Crystal record: BaLaZr2O6 (P4/mmm)

BaLaZr2O6 was modelled from BaLaTi2O6 (P4/mmm; itself a constructed crystal) by replacing Ti by Zr.

Method
Our DFT code relaxed the cell in r2SCAN, with our DFT code's soft PAW datasets, plane waves to 500 eV, Gaussian smearing of 0.1 eV. A copy was also relaxed with the hybrid HSE06 (our DFT code) and PBEsol (our DFT code).

Computing times, on virtual CPUs of a shared AMD EPYC server
Method | k-points | One run
r2SCAN (our DFT code) | 9×9×4 | 50 s on 1 CPU
r2SCAN (VASP) | 9×9×4 | not given
PBEsol (our DFT code) | 9×9×4 | 30 s on 1 CPU
r2SCAN (our DFT code, second run) | 9×9×4 | 23 s on 1 CPU
HSE06 (our DFT code) | 9×9×4 | 57 s on 6 CPUs
One run is the wall time to compute the 10-atom cell from scratch, at fixed geometry with those k-points, plus any analysis of its bands, orbitals and charges, which differs between methods.

A machine-learned potential finds that this structure, once disturbed, distorts and gains at least 33 meV per atom. HSE06 tends to make a metal's bands too wide and its moments too large, so a GGA is often nearer to measurement. The density of states is a broadened average over interpolated bands, and can be 20% or more from the value at the Fermi level itself.

Structure
{"space_group": "P4/mmm (No. 123)", "abc_angstrom": [4.18, 4.18, 8.346], "angles": [90, 90, 90], "sites": [["O", "1c", 0.5, 0.5, 0], ["O", "1d", 0.5, 0.5, 0.5], ["O", "4i", 0, 0.5, 0.2685], ["Zr", "2h", 0.5, 0.5, 0.2537], ["Ba", "1a", 0, 0, 0], ["La", "1b", 0, 0, 0.5]]}

Properties
Property | Method and value
Formation energy (eV/atom) | r2SCAN gives −3.484, HSE06 gives −3.284, PBEsol gives −3.279
Volume per atom (Å³) | r2SCAN gives 14.58, HSE06 gives 14.42, PBEsol gives 14.31
Bulk modulus (GPa) | PBEsol gives 167
Density of states at E_F (states/eV per atom) | r2SCAN gives 0.38, HSE06 gives 0.27, PBEsol gives 0.37
Shear modulus (GPa) | PBEsol gives 53
Debye temperature from elasticity (K) | PBEsol gives 397

It has no band gap in r2SCAN, and the states at the Fermi level are mainly Zr d and La f. It has none in HSE06 either.

Stability
At 0 K, PBEsol finds it unstable, with imaginary vibration at the zone centre (down to 79i cm⁻¹).